Relaxed structures from a DFT study of interstitial O in amorphous In-Ga-Zn oxide (In:Ga:Zn = 4:1:1)

They can include metastable forms and reference structures, such as a clean host or a free molecule. Learned potentials proposed many of the starting structures, and made any amorphous part.

A periodic cell (Ga12In48O103Zn12), relaxed in r2SCAN:
175
Lattice="13.1759 0 0 0 13.1759 0 0 0 13.1759" pbc="T T T"
O 1.495 6.671 0.119
In 7.949 10.361 0.076
O 4.026 11.389 0.277
O 2.606 1.491 0.373
In 10.653 12.581 0.402
O 0.884 9.321 0.475
O 9.072 5.763 0.646
In 7.572 7.207 0.607
O 6.272 8.891 0.56
O 5.098 0.794 0.775
O 11.763 1.207 0.821
O 1.27 12.44 0.833
O 12.008 4.728 0.924
O 12.008 7.285 0.968
In 10.984 9.099 1.023
O 11.855 11.008 0.991
O 8.963 8.854 1.082
O 8.029 1.266 1.162
O 6.564 11.538 1.157
O 0.892 3.058 1.299
Ga 0.45 10.924 1.416
O 4.301 3.419 1.531
In 3.263 12.91 1.536
O 3.751 6.422 1.639
O 3.269 9.301 1.63
O 9.18 11.783 1.571
In 2.07 7.723 1.925
In 5.146 10.108 1.929
In 6.02 2.216 1.985
Ga 2.584 2.693 1.964
In 12.207 2.939 2.246
Zn 7.487 12.776 2.289
Ga 12.286 6.019 2.393
Zn 9.04 2.111 2.581
In 8.861 5.149 2.627
O 7.246 6.54 2.67
O 7.477 3.454 2.824
O 10.255 3.526 2.834
In 4.329 5.09 3.034
O 3.043 1.227 3.12
O 0.688 6.812 3.079
O 11.095 9.467 3.176
O 0.901 10.746 3.186
O 4.099 11.672 3.163
O 10.646 6.307 3.345
In 9.603 10.916 3.422
O 2.512 3.937 3.458
O 6.33 0.786 3.594
O 12.678 4.56 3.701
O 9.367 0.68 3.794
O 12.331 1.645 3.85
O 5.763 9.016 3.773
Ga 7.136 7.737 4.02
O 7.759 11.565 4.039
Zn 2.629 10.743 4.136
O 8.535 8.954 4.355
O 11.192 11.893 4.442
In 1.384 5.441 4.507
In 10.39 7.992 4.512
Ga 11.034 0.54 4.564
O 5.201 4.053 4.578
Zn 10.802 4.529 4.576
In 12.607 10.363 4.566
In 4.662 13.05 4.692
O 3.665 6.275 4.783
O 2.525 8.953 4.833
In 2.622 2.34 4.904
In 7.157 3.524 4.909
O 8.841 4.872 4.883
Zn 4.275 8.167 4.982
In 7.867 0.206 5.229
O 12.312 8.367 5.356
In 6.803 10.28 5.374
O 1.134 1.071 5.726
In 12.835 2.579 5.712
O 6.867 7.049 5.737
O 3.194 11.788 5.837
O 4.263 1.587 5.875
O 1.402 3.777 5.919
O 7.806 2.036 6.13
O 6.159 12.281 6.054
O 11.126 1.479 6.182
O 11.749 4.421 6.324
In 4.78 5.2 6.372
O 1.081 6.439 6.361
O 5.164 9.401 6.374
O 0.4 10.713 6.415
O 10.031 7.186 6.515
In 1.466 8.608 6.541
In 8.35 5.775 6.75
O 9.171 12.674 6.722
In 12.214 6.844 6.783
O 6.698 4.429 6.914
In 1.634 12.709 6.926
O 10.378 10.028 7.166
O 7.854 9.678 7.257
Zn 3.919 10.584 7.309
Zn 1.717 4.822 7.555
In 6.291 8.094 7.635
Ga 4.068 2.022 7.677
O 4.678 6.796 7.654
Ga 9.39 8.537 7.706
Zn 12.186 10.086 7.72
O 3.725 3.867 7.759
Ga 8.986 11.237 7.827
Zn 6.016 12.766 7.927
In 10.436 0.726 7.97
In 7.508 2.799 8.041
Ga 11.107 4.352 8.046
O 9.257 4.321 8.052
O 0.02 8.357 8.13
O 2.771 9.13 8.205
O 2.824 0.884 8.338
O 5.776 1.507 8.376
O 8.077 7.136 8.459
O 12.441 0.788 8.623
O 11.831 5.954 8.595
O 4.593 11.681 8.79
O 1.437 11.792 8.75
O 7.483 11.862 8.974
O 2.093 6.168 9.106
O 8.925 1.555 9.172
O 1.232 3.74 9.158
O 10.17 11.927 9.209
O 11.308 3.207 9.448
In 3.724 7.516 9.383
O 9.88 8.626 9.534
O 5.569 8.754 9.551
In 1.326 9.79 9.63
O 12.454 10.496 9.704
Zn 6.031 10.692 9.696
In 0.174 6.689 9.771
In 0.028 2.32 9.899
In 12.951 12.479 9.93
O 7.29 3.626 10.048
In 3.059 4.328 9.994
In 3.004 12.721 10.005
In 9.379 3.697 10.234
Ga 8.842 7.246 10.242
Zn 5.836 1.562 10.322
In 8.748 12.863 10.458
O 4.427 5.849 10.561
O 4.638 3.105 10.72
In 10.703 10.104 10.772
O 1.124 0.637 10.903
O 9.654 5.729 10.898
O 0.938 8.227 10.941
O 2.338 10.948 11.046
O 4.471 0.423 11.222
In 6.083 4.68 11.337
O 10.628 0.572 11.48
O 7.235 0.667 11.547
O 7.898 7.971 11.623
O 6.422 10.694 11.597
O 12.652 6.019 11.671
In 5.85 8.478 11.675
O 11.726 12.737 11.685
O 3.753 8.231 11.752
O 12.917 2.813 11.95
O 9.39 11.295 11.965
O 11.451 8.697 12.135
O 9.371 2.929 12.19
O 2.655 4.343 12.173
Zn 11.125 2.317 12.479
In 4.216 2.348 12.618
Ga 0.066 7.849 12.582
In 5.626 12.423 12.564
Ga 7.829 2.057 12.685
In 10.796 5.975 12.716
In 3.64 6.254 12.705
O 5.921 6.276 12.67
In 2.785 9.872 12.738
O 6.352 3.134 12.877
In 0.67 4.605 12.905
In 0.633 1.047 12.99

A periodic cell (Ga12In48O103Zn12), relaxed in HSE06:
175
Lattice="13.1759 0 0 0 13.1759 0 0 0 13.1759" pbc="T T T"
In 7.941 10.35 0.049
O 1.491 6.696 0.111
O 4.014 11.387 0.297
O 2.62 1.501 0.368
In 10.689 12.575 0.425
O 6.275 8.879 0.548
O 0.911 9.353 0.452
O 9.092 5.783 0.644
In 7.576 7.203 0.59
O 5.104 0.776 0.786
O 11.775 1.205 0.823
O 12.029 4.752 0.925
O 1.265 12.468 0.858
O 12.01 7.307 0.968
O 8.969 8.858 1.028
In 10.98 9.106 1.023
O 11.869 11 1.003
O 6.571 11.515 1.147
O 8.007 1.281 1.17
O 0.895 3.055 1.294
Ga 0.466 10.931 1.413
In 3.258 12.911 1.545
O 4.315 3.391 1.56
O 3.735 6.369 1.632
O 3.296 9.26 1.613
O 9.198 11.796 1.564
In 2.091 7.698 1.907
In 5.15 10.095 1.925
In 6.034 2.205 1.997
Ga 2.586 2.687 1.964
In 12.221 2.962 2.255
Zn 7.485 12.765 2.277
Ga 12.294 6.043 2.394
Zn 9.039 2.118 2.589
In 8.876 5.156 2.618
O 7.292 6.564 2.659
O 7.484 3.458 2.83
O 10.262 3.539 2.81
In 4.304 5.066 3.05
O 2.997 1.216 3.114
O 0.717 6.807 3.072
O 11.075 9.477 3.173
O 0.902 10.732 3.186
O 4.097 11.673 3.165
O 10.651 6.323 3.345
In 9.612 10.937 3.414
O 2.503 3.918 3.472
O 6.322 0.77 3.589
O 12.678 4.587 3.688
O 9.37 0.694 3.808
O 5.777 9.019 3.77
O 12.311 1.686 3.871
Ga 7.15 7.743 4.015
O 7.777 11.566 4.044
Zn 2.627 10.741 4.147
O 8.541 8.961 4.356
O 11.204 11.898 4.418
In 1.369 5.429 4.512
In 10.383 8 4.505
Ga 11.038 0.539 4.564
O 5.235 4.083 4.579
Zn 10.812 4.535 4.57
In 12.606 10.366 4.558
In 4.669 13.038 4.695
O 3.665 6.258 4.788
In 2.574 2.306 4.895
In 7.177 3.55 4.909
O 8.851 4.885 4.881
O 2.55 8.964 4.881
Zn 4.288 8.153 4.992
In 7.864 0.214 5.224
O 12.291 8.384 5.343
In 6.822 10.279 5.37
O 6.893 7.062 5.735
O 1.113 1.051 5.754
In 12.819 2.551 5.755
O 3.202 11.787 5.843
O 4.222 1.573 5.853
O 1.379 3.759 5.912
O 6.163 12.278 6.041
O 7.775 2.042 6.12
O 11.145 1.414 6.205
O 11.73 4.359 6.329
O 1.059 6.442 6.348
In 4.786 5.185 6.373
O 5.195 9.399 6.374
O 0.402 10.712 6.402
O 10.041 7.198 6.517
In 1.469 8.611 6.553
In 8.36 5.785 6.746
O 9.14 12.672 6.722
In 12.216 6.891 6.788
O 6.713 4.441 6.912
In 1.663 12.7 6.933
O 10.377 10.037 7.193
O 7.86 9.68 7.253
Zn 3.933 10.565 7.306
Zn 1.708 4.796 7.557
O 4.689 6.797 7.628
In 6.302 8.09 7.63
Ga 4.07 2.018 7.658
O 3.728 3.858 7.74
Ga 9.392 8.544 7.711
Zn 12.193 10.112 7.72
Ga 8.975 11.239 7.83
Zn 6.019 12.76 7.923
In 10.411 0.704 7.978
In 7.512 2.808 8.036
O 9.256 4.344 8.058
Ga 11.102 4.367 8.052
O 0.02 8.373 8.12
O 2.761 9.12 8.219
O 2.852 0.86 8.331
O 5.777 1.513 8.367
O 8.085 7.146 8.452
O 11.877 5.952 8.567
O 12.39 0.82 8.688
O 4.593 11.675 8.784
O 1.417 11.81 8.76
O 7.477 11.853 8.983
O 2.082 6.154 9.107
O 8.916 1.567 9.159
O 1.262 3.689 9.159
O 10.153 11.952 9.196
In 3.729 7.488 9.352
O 11.302 3.266 9.485
O 9.876 8.629 9.543
O 5.561 8.732 9.544
In 1.329 9.811 9.637
O 12.453 10.521 9.713
Zn 6.018 10.68 9.698
In 0.178 6.704 9.773
In 0.001 2.343 9.926
In 12.94 12.5 9.945
O 7.285 3.653 10.037
In 3.046 4.323 10.013
In 3.006 12.716 10.002
In 9.366 3.719 10.241
Ga 8.841 7.245 10.238
Zn 5.822 1.554 10.315
O 4.421 5.837 10.543
In 8.739 12.854 10.459
O 4.614 3.095 10.745
In 10.709 10.098 10.773
O 1.1 0.639 10.924
O 9.668 5.744 10.904
O 0.924 8.245 10.923
O 2.377 10.94 11.036
O 4.472 0.403 11.225
In 6.062 4.667 11.331
O 10.601 0.54 11.505
O 7.233 0.66 11.542
O 7.871 7.946 11.606
O 6.391 10.682 11.603
O 12.655 6.037 11.669
In 5.842 8.462 11.669
O 11.674 12.724 11.678
O 3.758 8.217 11.761
O 9.369 11.264 11.933
O 12.909 2.822 11.965
O 11.471 8.725 12.144
O 9.359 2.918 12.177
O 2.629 4.389 12.166
Zn 11.113 2.296 12.478
In 4.25 2.31 12.634
Ga 0.073 7.877 12.579
In 5.61 12.405 12.572
Ga 7.823 2.046 12.68
In 10.812 5.988 12.72
In 3.641 6.254 12.7
O 5.914 6.258 12.658
In 2.806 9.863 12.732
O 6.344 3.12 12.86
In 0.665 4.626 12.905
In 0.647 1.074 13.003

A periodic cell (Ga12In48O103Zn12, charge -1, net moment 1 μB), relaxed in r2SCAN:
175
Lattice="13.1759 0 0 0 13.1759 0 0 0 13.1759" pbc="T T T"
O 1.474 6.694 0.096
In 7.96 10.357 0.051
In 10.708 12.569 0.19
O 4.014 11.388 0.272
O 2.493 1.505 0.387
O 6.246 8.878 0.542
O 0.836 9.347 0.46
In 7.524 7.188 0.616
O 9.038 5.768 0.664
O 5.041 0.787 0.771
O 11.803 1.257 0.87
O 11.957 4.756 0.928
O 1.29 12.38 0.868
O 11.983 7.311 1.003
O 8.93 8.827 1.049
In 10.942 9.105 1.088
O 6.546 11.506 1.137
O 7.979 1.283 1.169
O 11.762 11.046 1.23
O 0.935 3.303 1.384
Ga 0.402 10.912 1.444
O 9.168 11.885 1.41
O 4.292 3.412 1.513
In 3.239 12.916 1.544
O 3.721 6.411 1.623
O 3.243 9.291 1.593
In 6.026 2.217 1.939
In 2.048 7.718 1.903
In 5.119 10.086 1.908
Ga 2.566 2.72 1.969
In 12.23 2.968 2.225
Zn 7.451 12.752 2.241
Ga 12.253 6.042 2.418
Zn 9.073 2.057 2.562
In 8.842 5.118 2.631
O 7.127 6.426 2.652
O 7.497 3.402 2.839
O 10.255 3.5 2.863
In 4.356 5.096 3.013
O 3.026 1.237 3.116
O 0.675 6.84 3.082
O 0.901 10.662 3.195
O 4.095 11.663 3.159
O 10.588 6.337 3.345
O 10.949 9.55 3.264
In 9.869 11.351 3.271
O 2.562 3.945 3.497
O 6.368 0.742 3.564
O 12.654 4.62 3.726
O 5.707 8.962 3.729
O 9.514 0.59 3.754
O 12.421 1.756 3.889
Ga 6.978 7.579 4.039
O 7.923 11.516 3.998
Zn 2.621 10.748 4.143
In 1.411 5.465 4.487
In 10.266 8.026 4.524
O 8.336 8.731 4.496
O 11.426 11.999 4.491
Ga 11.169 0.628 4.605
O 5.228 4.08 4.569
Zn 10.791 4.551 4.58
In 12.618 10.282 4.584
In 4.698 13.029 4.685
O 3.66 6.29 4.755
In 2.645 2.343 4.91
In 7.155 3.489 4.912
O 8.822 4.868 4.894
O 2.516 8.968 4.862
Zn 4.255 8.182 4.963
In 7.926 0.159 5.186
O 12.228 8.318 5.319
In 6.904 10.213 5.297
O 1.145 1.107 5.767
O 4.315 1.589 5.843
In 12.876 2.663 5.762
O 6.659 6.864 5.754
O 3.208 11.797 5.831
O 1.441 3.815 5.922
O 6.22 12.232 6.002
O 7.841 1.986 6.096
O 11.158 1.556 6.218
O 11.74 4.472 6.346
In 4.841 5.263 6.346
O 5.207 9.41 6.33
O 1.085 6.455 6.351
O 0.424 10.659 6.419
O 9.989 7.162 6.534
In 1.495 8.595 6.581
O 9.225 12.661 6.697
In 8.319 5.75 6.766
In 12.198 6.829 6.76
O 6.703 4.358 6.932
In 1.657 12.724 6.93
O 10.376 10.01 7.174
O 7.856 9.663 7.282
Zn 3.958 10.58 7.282
Zn 1.755 4.872 7.545
Ga 4.114 2.045 7.647
In 6.257 8.099 7.634
O 3.762 3.885 7.738
O 4.625 6.817 7.676
Ga 9.374 8.52 7.71
Zn 12.191 10.085 7.707
Ga 9.005 11.238 7.826
Zn 6.043 12.752 7.877
In 10.466 0.71 7.974
In 7.541 2.754 8.029
O 9.25 4.316 8.071
Ga 11.097 4.377 8.074
O 0.015 8.344 8.121
O 2.787 9.153 8.22
O 2.881 0.882 8.282
O 5.802 1.487 8.365
O 8.024 7.114 8.458
O 11.81 5.985 8.601
O 12.439 0.788 8.676
O 1.425 11.816 8.748
O 4.618 11.686 8.761
O 7.506 11.874 8.958
O 1.238 3.752 9.114
O 2.079 6.192 9.124
O 8.947 1.561 9.155
O 10.192 11.959 9.195
In 3.709 7.534 9.419
O 11.317 3.231 9.47
O 9.876 8.571 9.53
O 5.561 8.776 9.549
In 1.322 9.816 9.621
O 12.449 10.501 9.658
Zn 6.053 10.707 9.682
In 0.154 6.713 9.773
In 0.049 2.346 9.909
In 3.06 4.331 9.972
In 12.962 12.49 9.998
In 3.016 12.749 9.97
O 7.278 3.575 10.066
Ga 8.804 7.214 10.234
Zn 5.848 1.578 10.323
In 9.374 3.669 10.253
In 8.768 12.868 10.469
O 4.435 5.843 10.551
O 4.613 3.092 10.722
In 10.738 10.043 10.74
O 1.242 0.719 10.814
O 9.632 5.715 10.901
O 0.9 8.263 10.938
O 2.349 10.97 11.027
O 4.469 0.428 11.215
In 6.069 4.65 11.351
O 7.222 0.662 11.546
O 7.858 7.936 11.61
O 6.427 10.7 11.589
O 10.324 0.666 11.671
O 12.62 6.044 11.678
O 3.729 8.236 11.731
In 5.831 8.488 11.666
O 9.416 11.208 11.883
O 12.912 2.793 11.964
O 12.297 12.54 11.967
O 2.633 4.359 12.139
O 11.443 8.722 12.184
O 9.352 3.039 12.263
Zn 11.106 2.311 12.51
In 4.136 2.319 12.604
Ga 0.032 7.868 12.588
In 5.609 12.423 12.556
Ga 7.843 2.051 12.671
In 10.762 5.968 12.731
In 3.622 6.249 12.69
O 5.889 6.249 12.68
In 2.742 9.895 12.73
In 0.566 0.876 12.89
O 6.332 3.097 12.873
In 0.648 4.613 12.898

A periodic cell (Ga12In48O103Zn12, charge -1, net moment 1 μB), relaxed in HSE06:
175
Lattice="13.1759 0 0 0 13.1759 0 0 0 13.1759" pbc="T T T"
In 7.956 10.358 0.035
O 1.479 6.714 0.094
In 10.726 12.567 0.215
O 4.004 11.383 0.289
O 2.499 1.511 0.371
O 0.865 9.371 0.435
O 6.253 8.871 0.531
In 7.532 7.188 0.598
O 9.064 5.795 0.659
O 5.042 0.77 0.782
O 11.808 1.267 0.88
O 11.975 4.777 0.924
O 1.28 12.403 0.879
O 11.993 7.331 1.006
O 8.939 8.837 1.003
In 10.941 9.108 1.081
O 6.552 11.491 1.132
O 7.967 1.292 1.172
O 11.78 11.028 1.199
O 0.935 3.304 1.378
Ga 0.415 10.915 1.436
O 9.187 11.888 1.42
O 4.298 3.381 1.542
In 3.228 12.915 1.547
O 3.716 6.362 1.622
O 3.271 9.249 1.575
In 6.036 2.208 1.948
In 2.073 7.689 1.894
In 5.123 10.076 1.905
Ga 2.56 2.71 1.962
In 12.237 2.982 2.229
Zn 7.451 12.748 2.237
Ga 12.263 6.059 2.415
Zn 9.068 2.069 2.57
In 8.859 5.129 2.616
O 7.192 6.466 2.644
O 7.5 3.411 2.838
O 10.258 3.516 2.838
In 4.319 5.067 3.034
O 2.964 1.224 3.102
O 0.705 6.827 3.076
O 0.895 10.655 3.192
O 4.087 11.666 3.159
O 10.597 6.349 3.343
O 10.938 9.555 3.255
In 9.844 11.33 3.283
O 2.546 3.923 3.513
O 6.353 0.733 3.56
O 12.653 4.636 3.711
O 5.721 8.968 3.73
O 9.495 0.609 3.771
O 12.39 1.787 3.908
Ga 7.003 7.597 4.036
O 7.919 11.523 4.011
Zn 2.614 10.745 4.152
In 1.39 5.445 4.495
In 10.27 8.028 4.517
O 8.354 8.754 4.498
O 11.413 11.997 4.459
Ga 11.157 0.623 4.599
O 5.261 4.109 4.57
Zn 10.799 4.557 4.571
In 12.612 10.292 4.575
In 4.702 13.014 4.689
O 3.661 6.273 4.764
In 2.585 2.303 4.897
In 7.177 3.517 4.908
O 8.831 4.882 4.891
O 2.541 8.976 4.903
Zn 4.269 8.168 4.97
In 7.917 0.171 5.19
O 12.212 8.333 5.313
In 6.914 10.216 5.307
O 6.689 6.886 5.75
O 1.113 1.081 5.786
O 4.262 1.571 5.82
In 12.851 2.636 5.797
O 3.213 11.795 5.837
O 1.408 3.789 5.918
O 6.218 12.237 5.999
O 7.809 1.998 6.09
O 11.161 1.505 6.231
In 4.848 5.252 6.347
O 1.068 6.453 6.342
O 5.232 9.408 6.336
O 11.724 4.437 6.35
O 0.42 10.651 6.404
O 9.998 7.175 6.536
In 1.49 8.597 6.586
O 9.194 12.664 6.704
In 8.329 5.761 6.76
In 12.201 6.857 6.761
O 6.719 4.375 6.928
In 1.689 12.722 6.939
O 10.374 10.022 7.204
O 7.861 9.667 7.283
Zn 3.965 10.561 7.284
Zn 1.754 4.841 7.546
Ga 4.112 2.042 7.625
In 6.27 8.095 7.632
O 3.762 3.879 7.716
O 4.644 6.815 7.66
Ga 9.377 8.529 7.715
Zn 12.197 10.098 7.71
Ga 8.996 11.244 7.832
Zn 6.044 12.75 7.884
In 10.441 0.702 7.982
In 7.54 2.77 8.026
O 9.248 4.337 8.077
Ga 11.092 4.394 8.08
O 0.015 8.352 8.114
O 2.774 9.139 8.23
O 2.905 0.862 8.277
O 5.8 1.499 8.355
O 8.035 7.124 8.45
O 11.849 5.986 8.581
O 12.395 0.818 8.724
O 4.616 11.681 8.758
O 1.41 11.826 8.751
O 7.503 11.869 8.971
O 8.94 1.575 9.149
O 1.266 3.71 9.122
O 2.075 6.178 9.127
O 10.18 11.984 9.188
In 3.717 7.508 9.395
O 11.312 3.278 9.496
O 9.869 8.578 9.539
O 5.556 8.759 9.544
In 1.326 9.832 9.629
O 12.448 10.52 9.675
Zn 6.043 10.7 9.687
In 0.163 6.724 9.773
In 0.028 2.362 9.927
In 3.048 4.33 9.996
In 12.95 12.507 9.997
In 3.01 12.749 9.974
O 7.273 3.6 10.06
Ga 8.806 7.213 10.23
Zn 5.838 1.573 10.316
In 9.363 3.691 10.258
O 4.434 5.831 10.537
In 8.768 12.86 10.474
O 4.59 3.083 10.747
In 10.745 10.029 10.749
O 1.233 0.712 10.814
O 9.652 5.729 10.903
O 0.892 8.276 10.923
O 2.386 10.958 11.018
O 4.475 0.409 11.217
In 6.05 4.636 11.351
O 7.228 0.656 11.54
O 7.834 7.91 11.593
O 6.41 10.694 11.596
O 10.326 0.634 11.691
O 12.633 6.056 11.677
O 3.74 8.222 11.735
In 5.828 8.48 11.661
O 9.411 11.191 11.87
O 12.913 2.794 11.971
O 12.27 12.594 11.955
O 2.615 4.404 12.136
O 9.341 3.024 12.244
O 11.458 8.725 12.187
Zn 11.1 2.302 12.514
In 4.164 2.28 12.618
Ga 0.047 7.886 12.586
In 5.595 12.406 12.566
Ga 7.839 2.045 12.666
In 10.784 5.985 12.728
In 3.63 6.25 12.69
O 5.887 6.228 12.675
In 2.765 9.88 12.723
In 0.568 0.888 12.886
O 6.319 3.078 12.863
In 0.649 4.626 12.903

A periodic cell (Ga12In48O103Zn12, charge -1, net moment 1 μB), relaxed in HSE06:
175
Lattice="13.1759 0 0 0 13.1759 0 0 0 13.1759" pbc="T T T"
In 7.921 10.313 0.03
O 1.459 6.749 0.117
In 10.709 12.558 0.219
O 3.979 11.391 0.299
O 2.623 1.514 0.376
O 0.857 9.429 0.434
O 6.239 8.849 0.543
In 7.528 7.173 0.606
O 9.07 5.783 0.678
O 5.103 0.749 0.805
O 11.831 1.224 0.809
O 1.248 12.497 0.907
O 12.018 4.8 0.957
O 11.98 7.352 1.032
O 8.934 8.822 1.025
In 10.934 9.137 1.1
O 6.543 11.466 1.139
O 7.984 1.293 1.179
O 0.914 3.111 1.291
O 11.77 11.066 1.274
Ga 0.414 10.974 1.438
O 9.182 11.879 1.43
O 4.339 3.385 1.565
O 3.695 6.35 1.635
O 3.279 9.239 1.566
In 3.245 12.908 1.563
In 2.072 7.701 1.919
In 5.123 10.061 1.923
In 6.058 2.193 1.988
Ga 2.597 2.705 1.96
In 12.23 2.996 2.237
Zn 7.455 12.729 2.23
Ga 12.267 6.086 2.441
Zn 9.072 2.066 2.588
In 8.86 5.133 2.638
O 7.177 6.448 2.656
O 10.263 3.518 2.838
O 7.512 3.406 2.865
In 4.334 5.065 3.041
O 2.999 1.226 3.111
O 0.707 6.841 3.101
O 0.91 10.672 3.188
O 4.09 11.658 3.175
O 10.936 9.552 3.279
In 9.857 11.341 3.291
O 10.605 6.347 3.377
O 2.523 3.922 3.472
O 6.363 0.718 3.575
O 12.673 4.628 3.708
O 5.719 8.956 3.739
O 9.505 0.605 3.778
O 12.388 1.779 3.897
Ga 7.001 7.588 4.046
O 7.928 11.516 4.02
Zn 2.612 10.748 4.174
In 1.408 5.45 4.504
O 8.35 8.741 4.51
O 11.425 11.995 4.477
Ga 11.163 0.617 4.614
O 5.247 4.085 4.585
Zn 10.807 4.563 4.58
In 10.272 8.037 4.551
In 12.624 10.286 4.566
In 4.704 13.008 4.704
O 3.66 6.26 4.766
In 2.6 2.31 4.893
In 7.178 3.526 4.931
O 8.836 4.884 4.905
O 2.544 8.964 4.892
Zn 4.273 8.162 4.986
In 7.917 0.167 5.193
O 12.232 8.321 5.316
In 6.924 10.21 5.319
O 1.125 1.082 5.781
O 4.246 1.554 5.848
In 12.863 2.633 5.787
O 6.687 6.876 5.761
O 1.426 3.784 5.911
O 3.21 11.798 5.854
O 6.219 12.232 6.005
O 7.806 1.995 6.097
O 11.171 1.509 6.239
O 11.737 4.429 6.349
O 5.233 9.403 6.343
In 4.848 5.247 6.36
O 1.081 6.435 6.35
O 0.437 10.631 6.395
O 10.008 7.175 6.56
In 1.485 8.586 6.576
O 9.193 12.666 6.703
In 8.336 5.772 6.78
In 12.209 6.837 6.766
O 6.724 4.379 6.941
In 1.7 12.743 6.961
O 10.361 10.015 7.156
O 7.856 9.666 7.295
Zn 3.965 10.555 7.29
Ga 4.101 2.048 7.649
Zn 1.757 4.826 7.561
In 6.275 8.093 7.645
O 3.759 3.885 7.722
O 4.637 6.82 7.655
Ga 9.389 8.538 7.749
Zn 12.183 10.067 7.666
Ga 8.995 11.241 7.831
Zn 6.046 12.75 7.887
In 10.433 0.703 7.988
In 7.545 2.766 8.036
O 9.255 4.339 8.078
Ga 11.097 4.377 8.079
O 0.014 8.314 8.097
O 2.765 9.137 8.225
O 2.883 0.894 8.337
O 5.794 1.502 8.359
O 8.055 7.143 8.474
O 11.859 5.961 8.588
O 12.395 0.816 8.721
O 4.605 11.689 8.757
O 1.415 11.865 8.774
O 7.491 11.868 8.972
O 1.283 3.666 9.127
O 2.059 6.164 9.148
O 8.93 1.57 9.152
O 10.174 11.979 9.174
In 3.704 7.501 9.391
O 11.297 3.265 9.5
O 5.541 8.75 9.544
O 9.882 8.648 9.573
In 1.323 9.844 9.615
O 12.467 10.484 9.57
Zn 6.031 10.696 9.684
In 0.148 6.755 9.778
In 0.009 2.353 9.94
In 3.035 4.329 10.024
In 12.898 12.484 9.992
In 3.009 12.731 9.995
O 7.28 3.632 10.052
Zn 5.831 1.557 10.31
In 9.36 3.738 10.265
Ga 8.839 7.273 10.26
O 4.428 5.831 10.539
In 8.76 12.848 10.484
O 4.598 3.089 10.754
In 10.798 10.158 10.802
O 9.659 5.765 10.927
O 0.891 8.299 10.93
O 1.062 0.667 10.953
O 2.405 10.945 11.011
O 4.463 0.407 11.229
In 6.053 4.654 11.339
O 7.208 0.659 11.54
O 10.387 0.543 11.646
O 7.819 7.912 11.618
O 6.322 10.662 11.598
O 12.62 6.095 11.69
O 3.726 8.211 11.74
In 5.81 8.47 11.662
O 9.254 11.168 11.84
O 11.927 11.996 11.76
O 12.884 2.872 11.963
O 9.347 2.997 12.225
O 2.588 4.436 12.154
O 11.455 8.763 12.211
Zn 11.089 2.246 12.436
In 4.273 2.271 12.635
Ga 0.036 7.932 12.595
In 5.588 12.386 12.571
Ga 7.843 2.033 12.667
O 5.876 6.222 12.686
In 3.622 6.26 12.704
In 2.763 9.874 12.721
In 10.788 6.019 12.756
O 6.343 3.095 12.863
In 0.632 4.668 12.904
In 0.643 1.105 13.025
